Relaxed crystal structures

NbCrAl (Amm2), relaxed in r2SCAN:
{"group": "Amm2", "cell": {"a": 8.338, "b": 5.014, "c": 8.616}, "sites": [["Nb", "4c", 0.1825, 0, 0], ["Nb", "4c", 0.3038, 0, 0.3303], ["Cr", "2a", 0, 0, 0.4966], ["Cr", "2b", 0.5, 0, 0.8318], ["Cr", "4d", 0, 0.2338, 0.2583], ["Al", "4c", 0.2425, 0, 0.6702], ["Al", "4e", 0.5, 0.2448, 0.0775]]}

Nb2Cr2C3 (C2/m), relaxed in r2SCAN:
{"group": "C2/m", "cell": {"a": 10.358, "b": 3.085, "c": 5.13, "beta": 108.28}, "sites": [["Nb", "4i", 0.387, 0, 0.1561], ["Cr", "4i", 0.1542, 0, 0.3408], ["C", "2a", 0, 0, 0], ["C", "4i", 0.2456, 0, 0.7432]]}

Nb2Cr2C3 (C2/m), relaxed in PBEsol:
{"group": "C2/m", "cell": {"a": 10.326, "b": 3.006, "c": 5.128, "beta": 109.48}, "sites": [["Nb", "4i", 0.3881, 0, 0.1616], ["Cr", "4i", 0.1555, 0, 0.339], ["C", "2a", 0, 0, 0], ["C", "4i", 0.2439, 0, 0.7428]]}

NbCrGe (P-62m), relaxed in r2SCAN:
{"group": "P-62m", "cell": {"a": 6.617, "c": 3.686}, "sites": [["Nb", "3f", 0.4159, 0, 0], ["Cr", "3g", 0.7512, 0, 0.5], ["Ge", "1a", 0, 0, 0], ["Ge", "2d", "1/3", "2/3", 0.5]]}

NbCrGe (P-62m), relaxed in PBEsol:
{"group": "P-62m", "cell": {"a": 6.69, "c": 3.326}, "sites": [["Nb", "3f", 0.4037, 0, 0], ["Cr", "3g", 0.7435, 0, 0.5], ["Ge", "1a", 0, 0, 0], ["Ge", "2d", "1/3", "2/3", 0.5]]}

NbCrSi (P-62m), relaxed in r2SCAN:
{"group": "P-62m", "cell": {"a": 6.467, "c": 3.647}, "sites": [["Nb", "3f", 0.4158, 0, 0], ["Cr", "3g", 0.7553, 0, 0.5], ["Si", "1a", 0, 0, 0], ["Si", "2d", "1/3", "2/3", 0.5]]}

NbCrGe (P-62m), no spin, relaxed in r2SCAN:
{"group": "P-62m", "cell": {"a": 6.727, "c": 3.348}, "sites": [["Nb", "3f", 0.4037, 0, 0], ["Cr", "3g", 0.743, 0, 0.5], ["Ge", "1a", 0, 0, 0], ["Ge", "2d", "1/3", "2/3", 0.5]]}

NbCrCo (Amm2), relaxed in r2SCAN:
{"group": "Amm2", "cell": {"a": 7.981, "b": 4.808, "c": 8.348}, "sites": [["Nb", "4c", 0.191, 0, 0], ["Nb", "4c", 0.3155, 0, 0.332], ["Cr", "2a", 0, 0, 0.4953], ["Cr", "2b", 0.5, 0, 0.8294], ["Cr", "4d", 0, 0.244, 0.2509], ["Co", "4c", 0.2502, 0, 0.6645], ["Co", "4e", 0.5, 0.246, 0.0797]]}

NbVCr (Imma), relaxed in r2SCAN:
{"group": "Imma", "cell": {"a": 4.914, "b": 5.039, "c": 6.996}, "sites": [["Nb", "4e", 0, 0.25, 0.6238], ["V", "4a", 0, 0, 0], ["Cr", "4c", 0.25, 0.25, 0.25]]}

NbCrB (Pnma), relaxed in r2SCAN:
{"group": "Pnma", "cell": {"a": 6.016, "b": 3.14, "c": 7.269}, "sites": [["Nb", "4c", 0.0374, 0.25, 0.1711], ["Cr", "4c", 0.1323, 0.25, 0.5561], ["B", "4c", 0.2622, 0.25, 0.8629]]}
